Relaxed structures from a DFT study of the aqueous cleavage of the Si-O bond of Si(OH)3-OSiH3 (a cluster model of SiO2) by water (helped by H2PO4⁻); 3 further explicit waters

They can include metastable forms and fragments. Learned potentials proposed many of the starting structures.

The reactants' complex (16 H, 12 O, 1 P and 2 Si atoms, charge -1, singlet), relaxed in B3LYP-D4 in a continuum of water:
31
pbc="F F F"
O 0.649 3.11 -0.486
Si -0.322 1.802 -0.462
O 0.347 0.533 -1.27
O -0.687 1.34 1.069
O -1.691 2.197 -1.228
Si -3.158 1.71 -1.803
O -1.107 -1.813 -1.53
O 3.13 -1.592 2.425
P 1.888 -1.033 1.815
O 1.966 -1.067 0.204
O 0.682 -2.012 2.176
O 1.524 0.399 2.161
O -1.659 -1.313 1.164
O 2.762 2.571 1.113
O 1.195 -3.247 -1.04
H 1.468 3.031 0.074
H -0.672 -0.935 -1.626
H 0.104 1.003 1.589
H -3.899 0.989 -0.741
H -3.907 2.919 -2.213
H -2.965 0.815 -2.968
H 1.016 -3.982 -0.434
H -1.72 -1.894 -2.277
H 1.009 -0.004 -0.765
H -0.215 -1.752 1.795
H -1.606 -1.571 0.217
H -1.516 -0.342 1.152
H 2.905 3.217 1.822
H 2.402 1.764 1.565
H 0.309 -2.884 -1.278
H 1.766 -1.961 -0.219

The products' complex (16 H, 12 O, 1 P and 2 Si atoms, charge -1, singlet), relaxed in B3LYP-D4 in a continuum of water:
31
pbc="F F F"
O 2.007 -3.222 0.416
Si 1.286 -1.753 0.408
O 1.991 -0.724 -0.66
O -0.256 -2.09 0.018
O -1.816 0.096 -0.378
Si -3.454 0.021 -0.116
O -0.763 -0.178 3.067
O 1.907 1.702 1.907
P 0.852 2.346 0.884
O -0.506 1.714 1.133
O 1.383 1.889 -0.563
O 0.949 3.829 0.97
O 1.276 -0.963 -3.189
O -0.471 1.073 -2.645
O 1.432 -0.998 1.856
H 2.942 -3.286 0.661
H 1.827 -0.888 -1.636
H -0.858 -1.324 -0.16
H -3.74 -0.418 1.273
H -3.99 -0.968 -1.077
H -4.081 1.347 -0.344
H -0.768 0.573 2.42
H -1.567 -0.684 2.876
H -1.285 0.755 0.188
H 1.631 0.923 -0.609
H 0.621 -0.22 -3.115
H 1.925 -0.671 -3.846
H 0.137 1.597 -2.089
H -1.059 0.659 -1.978
H 1.854 0.713 1.943
H 0.594 -0.848 2.385

An intermediate (16 H, 12 O, 1 P and 2 Si atoms, charge -1, singlet), relaxed in B3LYP-D4 in a continuum of water:
31
pbc="F F F"
O 1.534 0.387 -0.076
Si 0.289 1.199 0.676
O -1.037 0.283 1.185
O 0.154 2.863 0.627
O 1.043 1.16 2.222
Si 2.494 0.72 2.824
O 1.445 -2.335 0.341
O -1.057 -0.958 -2.194
P -1.752 -2.115 -1.493
O -2.415 -1.553 -0.148
O -0.655 -3.179 -1.028
O -2.8 -2.855 -2.254
O -2.906 2.64 -0.959
O -0.606 1.291 -1.015
O 1.533 -0.438 -2.684
H 1.528 0.233 -1.052
H -0.954 0.003 2.109
H 0.506 3.28 1.426
H 2.73 -0.742 2.7
H 3.616 1.429 2.153
H 2.521 1.071 4.267
H 1.341 -2.512 1.288
H 1.527 -1.354 0.271
H -1.878 -0.861 0.337
H 0.124 -2.813 -0.507
H -3.122 2.9 -0.049
H -3.633 2.052 -1.223
H -1.462 1.806 -0.992
H -0.813 0.407 -1.468
H 0.607 -0.78 -2.596
H 2.097 -1.227 -2.687

An intermediate (16 H, 12 O, 1 P and 2 Si atoms, charge -1, singlet), relaxed in B3LYP-D4 in a continuum of water:
31
pbc="F F F"
O 1.301 -1.747 -0.425
Si 0.937 -0.136 -1.082
O 1.76 0.556 0.226
O 1.759 -0.432 -2.516
O 0.475 1.472 -1.677
Si 0.81 2.285 -3.058
O -1.184 2.749 0.093
O -1.892 -1.589 1.086
P -1.186 -2.853 1.729
O -0.294 -2.321 2.911
O -0.242 -3.435 0.619
O -2.155 -3.86 2.216
O -1.73 1.105 2.24
O 0.739 0.011 2.711
O -0.707 -0.557 -0.949
H 2.186 -1.824 -0.041
H 1.797 1.522 0.176
H 2.139 -1.32 -2.57
H 0.279 1.599 -4.265
H 2.267 2.509 -3.245
H 0.15 3.613 -2.958
H -1.983 2.979 -0.405
H -0.592 2.309 -0.566
H -0.106 0.521 2.63
H 0.408 -2.745 0.182
H -1.573 1.667 1.442
H -1.996 0.234 1.891
H 1.183 0.156 1.84
H 0.163 -1.406 2.788
H -1.293 0.132 -1.296
H -1.418 -1.194 0.272

An intermediate (16 H, 12 O, 1 P and 2 Si atoms, charge -1, singlet), relaxed in B3LYP-D4 in a continuum of water:
31
pbc="F F F"
O 2.969 -0.467 1.296
Si 1.989 -0.091 0
O 0.914 -1.225 -0.561
O 1.711 1.522 -0.388
O 0.7 0.282 1.476
Si 1.05 0.398 3.113
O -2.586 -2.313 -2.129
O -2.981 3.03 0.255
P -1.87 2.118 -0.137
O -1.618 0.899 0.748
O -0.514 2.968 -0.178
O -2.134 1.628 -1.629
O -0.723 -0.331 -2.646
O 3.131 -0.292 -1.254
O -1.647 -1.752 0.385
H 3.895 -0.629 1.064
H 0.114 -1.456 -0.039
H 2.18 1.795 -1.192
H -0.21 0.869 3.736
H 1.407 -0.922 3.672
H 2.119 1.388 3.357
H -2.323 -2.229 -1.181
H -2.314 -3.206 -2.389
H -1.387 -1.061 -2.616
H 0.32 2.421 -0.255
H -0.257 0.563 1.181
H -0.048 -0.614 -1.989
H -1.543 0.883 -1.978
H 3.364 -1.207 -1.46
H -1.908 -2.187 1.209
H -1.799 -0.782 0.527
